Relaxed structures from a DFT study of Fe on Ti's site at the top of the slip by 1/2[1-10] on (110) in TiN (Fm-3m)

They can include metastable forms and reference structures, such as a clean host or a free molecule. Learned potentials proposed many of the starting structures, and made any amorphous part.

A guest at one site (FeN60Ti59, net moment 3.8 μB), relaxed in r2SCAN with the slip held:
120
Lattice="5.9855 -4.2324 0 5.9855 4.2324 0 0 -2.1162 22.8036" pbc="T T T"
Ti 4.465 -2.116 0.818
Ti 7.482 -2.116 0.773
N 1.496 0.001 0.792
N 4.489 0 0.792
N 7.482 -0.001 0.792
N 10.475 0 0.792
Ti 4.513 2.116 0.818
Ti 7.482 2.116 0.786
Ti 5.983 -4.227 2.298
N 2.986 -2.116 2.299
N 5.987 -2.116 2.29
N 8.977 -2.116 2.29
Ti 2.995 0.006 2.298
Ti 5.984 -0.006 2.298
Ti 8.98 -0.006 2.298
N 5.992 2.116 2.299
Ti 4.489 -2.116 3.783
Ti 7.482 -2.116 3.778
N 1.496 0.002 3.787
N 4.489 0 3.787
N 7.482 -0.002 3.788
N 10.475 0 3.787
Ti 4.489 2.116 3.783
Ti 7.482 2.116 3.768
Ti 5.984 -4.233 5.278
N 2.991 -2.116 5.287
N 5.986 -2.116 5.285
N 8.977 -2.116 5.285
Ti 2.994 0 5.278
Ti 5.984 0 5.278
Ti 8.98 0 5.278
N 5.987 2.116 5.287
Ti 4.49 -2.116 6.791
Ti 7.482 -2.116 6.791
N 1.496 0 6.776
N 4.489 0 6.777
N 7.482 0 6.776
N 10.474 0 6.777
Ti 4.488 2.116 6.791
Ti 7.482 2.116 6.792
Ti 5.986 -4.233 8.287
N 2.993 -2.116 8.299
N 5.986 -2.116 8.3
N 8.978 -2.116 8.3
Ti 2.992 -0.001 8.287
Ti 5.985 0.001 8.288
Ti 8.979 0.001 8.288
N 5.986 2.116 8.299
Ti 4.489 -2.116 9.697
Ti 7.482 -2.116 9.699
N 1.496 0 9.714
N 4.489 0 9.713
N 7.482 -0.001 9.714
N 10.475 0 9.713
Ti 4.489 2.117 9.697
Ti 7.482 2.117 9.699
Ti 4.489 -4.233 11.708
Ti 7.482 -4.233 11.711
N 1.496 -2.117 11.694
N 4.489 -2.116 11.692
N 7.482 -2.115 11.693
N 10.475 -2.116 11.692
Ti 4.489 0 11.708
Ti 7.482 0 11.71
N 5.986 -4.232 13.107
Ti 2.994 -2.116 13.118
Ti 5.985 -2.117 13.117
Ti 8.979 -2.117 13.117
N 2.992 0 13.107
N 5.986 0 13.106
N 8.978 0 13.106
Ti 5.984 2.117 13.118
Ti 4.489 -4.233 14.612
Ti 7.482 -4.232 14.617
N 1.496 -2.114 14.629
N 4.489 -2.116 14.631
N 7.482 -2.118 14.629
N 10.474 -2.116 14.631
Ti 4.489 0 14.612
Ti 7.482 0 14.627
N 5.986 -4.233 16.124
Ti 2.993 -2.111 16.132
Ti 5.984 -2.121 16.132
Ti 8.979 -2.121 16.132
N 2.992 0 16.124
N 5.991 0 16.114
N 8.972 0 16.114
Ti 5.985 2.122 16.132
Ti 4.463 -4.232 17.605
Ti 7.482 -4.232 17.65
N 1.496 -2.115 17.622
N 4.489 -2.116 17.621
N 7.482 -2.117 17.622
N 10.475 -2.116 17.621
Ti 4.515 0 17.605
Ti 7.482 0 17.638
N 5.956 -4.232 19.085
Ti 2.987 -2.103 19.113
Ti 5.991 -2.129 19.114
Ti 8.973 -2.129 19.114
N 3.022 0 19.085
N 5.983 0 19.116
N 8.98 0 19.116
Ti 5.991 2.129 19.113
Ti 4.498 -4.232 20.612
Fe 7.482 -4.232 20.605
N 1.496 -2.14 20.61
N 4.489 -2.116 20.61
N 7.482 -2.092 20.61
N 10.475 -2.116 20.61
Ti 4.48 0 20.612
Ti 7.482 0 20.606
N 5.956 -4.232 22.131
Ti 2.987 -2.101 22.095
Ti 5.991 -2.131 22.095
Ti 8.973 -2.131 22.095
N 3.022 0 22.131
N 5.985 0 22.101
N 8.979 0 22.101
Ti 5.991 2.131 22.095

A guest at one site (FeN60Ti59, net moment 3.2 μB), relaxed in r2SCAN with the slip held:
120
Lattice="5.9855 -4.2324 0 5.9855 4.2324 0 0 -2.1162 22.8036" pbc="T T T"
Ti 4.49 -2.116 0.799
Ti 7.482 -2.116 0.796
N 1.496 0 0.797
N 4.489 0 0.796
N 7.482 0 0.797
N 10.475 0 0.796
Ti 4.489 2.116 0.799
Ti 7.482 2.116 0.799
Ti 5.986 -4.232 2.302
N 2.993 -2.116 2.295
N 5.986 -2.116 2.295
N 8.978 -2.116 2.295
Ti 2.993 0 2.302
Ti 5.985 0 2.303
Ti 8.979 0 2.303
N 5.985 2.116 2.295
Ti 4.488 -2.116 3.782
Ti 7.482 -2.117 3.781
N 1.496 0 3.791
N 4.49 0 3.79
N 7.482 0 3.79
N 10.474 0 3.79
Ti 4.49 2.116 3.782
Ti 7.482 2.117 3.781
Ti 5.984 -4.232 5.279
N 2.992 -2.116 5.289
N 5.986 -2.116 5.289
N 8.977 -2.116 5.289
Ti 2.994 0 5.279
Ti 5.985 0 5.282
Ti 8.979 0 5.282
N 5.986 2.116 5.289
Ti 4.489 -2.116 6.793
Ti 7.482 -2.113 6.799
N 1.496 0 6.774
N 4.492 0 6.781
N 7.482 0 6.782
N 10.472 0 6.781
Ti 4.489 2.116 6.793
Ti 7.482 2.113 6.798
Ti 5.981 -4.233 8.289
N 2.99 -2.115 8.306
N 5.988 -2.117 8.307
N 8.976 -2.117 8.307
Ti 2.998 0 8.289
Ti 5.991 0 8.297
Ti 8.972 0 8.297
N 5.988 2.117 8.306
Ti 7.482 -2.151 9.718
Ti 4.489 -2.116 9.701
N 1.496 0 9.679
N 4.482 0 9.717
N 7.482 0 9.721
N 10.482 0 9.717
Ti 4.489 2.116 9.701
Ti 7.482 2.152 9.718
Fe 7.482 -4.232 11.64
Ti 4.529 -4.233 11.727
N 4.489 -2.116 11.692
N 7.482 -2.074 11.702
N 10.474 -2.116 11.692
Ti 4.45 0 11.727
Ti 7.482 -0.001 11.694
N 7.482 2.074 11.701
N 5.972 -4.232 13.128
Ti 2.987 -2.105 13.106
Ti 5.992 -2.128 13.108
Ti 8.972 -2.128 13.108
N 3.006 0 13.128
N 5.979 0 13.092
N 8.984 0 13.092
Ti 5.992 2.127 13.106
Ti 7.482 -4.234 14.575
N 1.496 -2.116 14.622
N 4.489 -2.116 14.621
N 7.482 -2.116 14.621
N 10.475 -2.116 14.621
Ti 7.482 0.001 14.597
Ti 4.465 -4.233 14.653
Ti 4.513 0 14.653
N 5.99 -4.232 16.112
Ti 2.998 -2.11 16.119
Ti 5.982 -2.122 16.118
Ti 8.982 -2.122 16.118
N 2.988 0 16.112
N 5.995 0 16.124
N 8.969 0 16.124
Ti 5.98 2.122 16.119
Ti 4.491 -4.232 17.625
Ti 7.482 -4.233 17.619
N 1.496 -2.115 17.615
N 4.489 -2.116 17.617
N 7.482 -2.118 17.615
N 10.475 -2.116 17.617
Ti 4.488 0 17.625
Ti 7.482 0 17.609
N 5.987 -4.232 19.111
Ti 2.994 -2.117 19.108
Ti 5.983 -2.115 19.106
Ti 8.98 -2.115 19.106
N 2.991 0 19.111
N 5.988 0 19.11
N 8.976 0 19.11
Ti 5.984 2.115 19.108
Ti 4.49 -4.232 20.608
Ti 7.482 -4.231 20.609
N 1.496 -2.116 20.608
N 4.489 -2.116 20.609
N 7.482 -2.116 20.608
N 10.474 -2.116 20.609
Ti 4.488 0 20.608
Ti 7.482 -0.001 20.61
N 5.985 -4.232 22.104
Ti 2.992 -2.118 22.103
Ti 5.986 -2.115 22.103
Ti 8.978 -2.115 22.103
N 2.993 0 22.104
N 5.985 0 22.105
N 8.979 0 22.105
Ti 5.987 2.115 22.103

A guest at one site (FeN60Ti59, net moment 3.9 μB), relaxed in r2SCAN with the slip held:
120
Lattice="5.9855 -4.2324 0 5.9855 4.2324 0 0 -2.1162 22.8036" pbc="T T T"
Ti 4.489 -2.118 0.797
Ti 7.482 -2.118 0.797
N 1.497 0 0.797
N 4.49 0 0.797
N 7.481 0 0.797
N 10.474 0 0.797
Ti 4.489 2.118 0.796
Ti 7.482 2.118 0.796
Ti 5.985 -4.233 2.302
N 2.993 -2.116 2.294
N 5.985 -2.116 2.294
N 8.978 -2.116 2.294
Ti 2.993 0 2.303
Ti 5.985 0.001 2.3
Ti 8.978 0 2.303
N 5.985 2.116 2.295
Ti 4.49 -2.116 3.78
Ti 7.481 -2.116 3.78
N 1.496 0 3.789
N 4.489 0 3.789
N 7.482 0 3.789
N 10.475 0 3.789
Ti 4.488 2.116 3.781
Ti 7.483 2.116 3.781
Ti 5.985 -4.234 5.278
N 2.991 -2.116 5.286
N 5.985 -2.116 5.287
N 8.98 -2.116 5.286
Ti 2.992 0 5.28
Ti 5.985 0.001 5.276
Ti 8.978 0 5.28
N 5.985 2.116 5.287
Ti 4.488 -2.116 6.79
Ti 7.483 -2.116 6.79
N 1.497 0 6.777
N 4.489 0 6.778
N 7.482 0 6.778
N 10.474 0 6.777
Ti 4.49 2.116 6.795
Ti 7.481 2.116 6.795
Ti 5.985 -4.236 8.286
N 2.991 -2.116 8.303
N 5.985 -2.116 8.287
N 8.98 -2.116 8.303
Ti 2.992 0 8.293
Ti 5.985 0.004 8.286
Ti 8.979 0 8.293
N 5.985 2.116 8.306
Ti 4.493 -2.116 9.691
Ti 7.478 -2.116 9.691
N 1.495 -0.001 9.717
N 4.492 0.001 9.717
N 7.479 0.001 9.717
N 10.476 -0.001 9.717
Ti 4.491 2.116 9.708
Ti 7.48 2.116 9.708
Ti 4.499 -4.214 11.717
Ti 7.472 -4.214 11.717
N 1.484 -2.116 11.703
N 4.429 -2.116 11.661
N 7.542 -2.116 11.661
N 10.487 -2.116 11.703
Ti 4.499 -0.019 11.717
Ti 7.472 -0.019 11.717
Fe 5.985 -2.116 13.014
N 5.985 -4.247 13.111
Ti 3.003 -2.116 13.122
Ti 8.968 -2.116 13.122
N 2.993 0 13.103
N 5.985 0.016 13.112
N 8.978 0 13.103
Ti 5.985 2.116 13.118
Ti 4.496 -4.22 14.613
Ti 7.475 -4.22 14.613
N 1.496 -2.116 14.627
N 10.475 -2.116 14.627
Ti 4.496 -0.012 14.613
Ti 7.475 -0.012 14.613
N 4.47 -2.116 14.653
N 7.501 -2.116 14.653
N 5.985 -4.231 16.121
Ti 2.964 -2.116 16.147
Ti 5.985 -2.116 16.103
Ti 9.007 -2.116 16.147
N 2.993 0 16.119
N 5.985 -0.002 16.12
N 8.978 0 16.119
Ti 5.985 2.117 16.12
Ti 4.487 -4.223 17.623
Ti 7.484 -4.223 17.623
N 1.492 -2.116 17.624
N 4.491 -2.116 17.613
N 7.48 -2.116 17.613
N 10.479 -2.116 17.624
Ti 4.487 -0.009 17.623
Ti 7.484 -0.009 17.623
N 5.985 -4.231 19.113
Ti 2.995 -2.116 19.11
Ti 5.985 -2.116 19.109
Ti 8.976 -2.116 19.11
N 2.993 0 19.111
N 5.985 -0.002 19.113
N 8.978 0 19.111
Ti 5.985 2.116 19.089
Ti 4.488 -4.234 20.612
Ti 7.483 -4.234 20.612
N 1.494 -2.116 20.611
N 4.489 -2.116 20.61
N 7.482 -2.116 20.61
N 10.477 -2.116 20.611
Ti 4.487 0.002 20.611
Ti 7.484 0.002 20.611
N 5.985 -4.232 22.105
Ti 2.996 -2.116 22.107
Ti 5.985 -2.116 22.102
Ti 8.975 -2.116 22.107
N 2.993 0 22.106
N 5.985 0 22.105
N 8.978 0 22.106
Ti 5.985 2.116 22.106

A guest at one site (FeN60Ti59, net moment 3.8 μB), relaxed in r2SCAN with the slip held:
120
Lattice="5.9855 -4.2324 0 5.9855 4.2324 0 0 -2.1162 22.8036" pbc="T T T"
Ti 4.491 -2.116 0.797
Ti 7.482 -2.116 0.797
N 1.496 0 0.796
N 4.489 0 0.796
N 7.482 0 0.796
N 10.475 0 0.796
Ti 4.487 2.116 0.797
Ti 7.482 2.116 0.799
Ti 5.986 -4.233 2.301
N 2.992 -2.116 2.294
N 5.987 -2.116 2.295
N 8.977 -2.116 2.295
Ti 2.992 0 2.301
Ti 5.985 0 2.301
Ti 8.978 0 2.301
N 5.986 2.116 2.294
Ti 4.488 -2.116 3.779
Ti 7.482 -2.116 3.781
N 1.496 0 3.789
N 4.489 0 3.789
N 7.482 0 3.788
N 10.475 0 3.789
Ti 4.49 2.116 3.779
Ti 7.482 2.117 3.781
Ti 5.985 -4.233 5.279
N 2.993 -2.116 5.288
N 5.985 -2.116 5.287
N 8.978 -2.116 5.287
Ti 2.993 -0.001 5.279
Ti 5.985 0 5.278
Ti 8.978 0 5.278
N 5.985 2.117 5.288
Ti 4.489 -2.116 6.79
Ti 7.482 -2.115 6.795
N 1.496 0 6.779
N 4.489 0 6.778
N 7.482 0 6.777
N 10.474 0 6.778
Ti 4.489 2.116 6.79
Ti 7.482 2.115 6.795
Ti 5.987 -4.232 8.291
N 2.991 -2.116 8.301
N 5.987 -2.116 8.301
N 8.976 -2.116 8.301
Ti 2.991 0 8.291
Ti 5.987 0 8.289
Ti 8.977 0 8.289
N 5.987 2.116 8.301
Ti 4.489 -2.116 9.694
Ti 7.482 -2.12 9.705
N 1.496 0 9.73
N 4.487 0 9.711
N 7.482 0 9.717
N 10.477 0 9.711
Ti 4.49 2.116 9.694
Ti 7.482 2.121 9.706
Ti 7.482 -4.232 11.742
N 1.496 -2.109 11.7
N 4.489 -2.116 11.69
N 7.482 -2.122 11.701
N 10.474 -2.116 11.69
Ti 4.532 -0.001 11.692
Ti 7.482 0 11.709
Ti 10.432 -0.001 11.692
N 5.953 -4.232 13.06
Ti 2.992 -2.115 13.127
Ti 5.986 -2.117 13.127
Ti 8.978 -2.117 13.127
N 3.025 0 13.06
N 5.994 0 13.12
N 8.97 0 13.12
Ti 5.986 2.117 13.127
Ti 4.49 -4.232 14.619
Fe 7.482 -4.232 14.601
N 1.496 -2.137 14.628
N 4.489 -2.116 14.628
N 7.482 -2.096 14.629
N 10.475 -2.116 14.628
Ti 4.489 0 14.619
Ti 7.482 0 14.607
N 5.958 -4.233 16.144
Ti 2.988 -2.097 16.116
Ti 5.99 -2.135 16.117
Ti 8.973 -2.135 16.117
N 3.02 0 16.144
N 5.987 0 16.119
N 8.977 0 16.119
Ti 5.991 2.136 16.116
Ti 4.469 -4.232 17.642
Ti 7.482 -4.232 17.603
N 1.496 -2.115 17.613
N 4.489 -2.116 17.614
N 7.482 -2.117 17.613
N 10.475 -2.116 17.614
Ti 4.509 0 17.642
Ti 7.482 0 17.619
N 5.987 -4.232 19.109
Ti 2.994 -2.112 19.102
Ti 5.985 -2.121 19.102
Ti 8.979 -2.121 19.102
N 2.991 0 19.109
N 5.991 0 19.116
N 8.972 0 19.116
Ti 5.984 2.121 19.102
Ti 4.487 -4.232 20.61
Ti 7.482 -4.232 20.609
N 1.496 -2.115 20.609
N 4.489 -2.116 20.609
N 7.482 -2.118 20.609
N 10.475 -2.116 20.609
Ti 4.491 0 20.61
Ti 7.482 0 20.599
N 5.986 -4.232 22.103
Ti 2.993 -2.116 22.106
Ti 5.985 -2.116 22.105
Ti 8.978 -2.116 22.105
N 2.992 0 22.103
N 5.987 0 22.105
N 8.977 0 22.105
Ti 5.985 2.116 22.106

A guest at one site (FeN60Ti59, net moment 3.7 μB), relaxed in r2SCAN with the slip held:
120
Lattice="5.9855 -4.2324 0 5.9855 4.2324 0 0 -2.1162 22.8036" pbc="T T T"
Ti 4.495 -2.103 0.788
Ti 7.476 -2.103 0.788
N 1.497 0 0.792
N 4.46 0 0.821
N 7.511 0 0.821
N 10.474 0 0.792
Ti 4.495 2.103 0.789
Ti 7.476 2.103 0.789
Ti 5.985 -4.232 2.293
N 2.993 -2.116 2.29
N 5.985 -2.115 2.29
N 8.978 -2.116 2.29
Ti 2.971 0 2.321
Ti 5.985 0 2.281
Ti 9 0 2.321
N 5.985 2.115 2.29
Ti 4.488 -2.112 3.777
Ti 7.483 -2.112 3.777
N 1.49 0 3.793
N 4.49 0 3.783
N 7.481 0 3.783
N 10.481 0 3.793
Ti 4.488 2.112 3.777
Ti 7.483 2.112 3.777
Ti 5.985 -4.232 5.266
N 2.993 -2.116 5.285
N 5.985 -2.114 5.286
N 8.978 -2.116 5.285
Ti 2.996 0 5.279
Ti 5.985 0 5.276
Ti 8.975 0 5.279
N 5.985 2.114 5.286
Ti 4.488 -2.117 6.792
Ti 7.483 -2.117 6.792
N 1.495 0 6.777
N 4.489 0 6.776
N 7.482 0 6.776
N 10.476 0 6.777
Ti 4.488 2.117 6.792
Ti 7.483 2.117 6.792
Ti 5.985 -4.232 8.29
N 2.993 -2.116 8.299
N 5.985 -2.117 8.299
N 8.978 -2.116 8.299
Ti 2.995 0 8.288
Ti 5.985 0 8.285
Ti 8.976 0 8.288
N 5.985 2.116 8.299
Ti 4.489 -2.116 9.697
Ti 7.482 -2.116 9.697
N 1.496 0 9.713
N 4.49 0 9.713
N 7.481 0 9.713
N 10.475 0 9.713
Ti 4.488 2.117 9.697
Ti 7.482 2.117 9.697
Ti 4.488 -4.233 11.709
Ti 7.482 -4.233 11.709
N 1.496 -2.116 11.693
N 4.49 -2.116 11.693
N 7.481 -2.116 11.693
N 10.475 -2.116 11.693
Ti 4.489 0 11.709
Ti 7.482 0 11.709
N 5.985 -4.232 13.107
Ti 2.995 -2.116 13.118
Ti 5.985 -2.117 13.121
Ti 8.976 -2.116 13.118
N 2.993 0 13.107
N 5.985 0 13.107
N 8.978 0 13.107
Ti 5.985 2.116 13.116
Ti 4.488 -4.234 14.614
Ti 7.483 -4.234 14.614
N 1.495 -2.116 14.629
N 4.489 -2.116 14.63
N 7.482 -2.116 14.63
N 10.476 -2.116 14.629
Ti 4.488 0.001 14.613
Ti 7.483 0.001 14.613
N 5.985 -4.231 16.12
Ti 2.996 -2.116 16.127
Ti 5.985 -2.116 16.13
Ti 8.975 -2.116 16.127
N 2.993 0 16.121
N 5.985 -0.002 16.12
N 8.978 0 16.121
Ti 5.985 2.116 16.14
Ti 4.488 -4.228 17.629
Ti 7.483 -4.228 17.629
N 1.49 -2.116 17.613
N 4.49 -2.116 17.623
N 7.481 -2.116 17.623
N 10.481 -2.116 17.613
Ti 4.488 -0.004 17.629
Ti 7.483 -0.004 17.629
N 5.985 -4.231 19.115
Ti 2.971 -2.116 19.085
Ti 5.985 -2.116 19.125
Ti 9 -2.116 19.085
N 2.993 0 19.116
N 5.985 -0.001 19.115
N 8.978 0 19.116
Ti 5.985 2.116 19.113
Ti 4.495 -4.219 20.617
Ti 7.476 -4.219 20.617
N 1.497 -2.116 20.614
N 4.46 -2.116 20.585
N 7.511 -2.116 20.585
N 10.474 -2.116 20.614
Ti 4.495 -0.013 20.618
Ti 7.476 -0.013 20.618
N 5.985 -4.259 22.105
Ti 3.006 -2.116 22.105
Fe 5.985 -2.116 22.105
Ti 8.965 -2.116 22.105
N 2.993 0 22.105
N 5.985 0.027 22.105
N 8.978 0 22.105
Ti 5.985 2.116 22.105
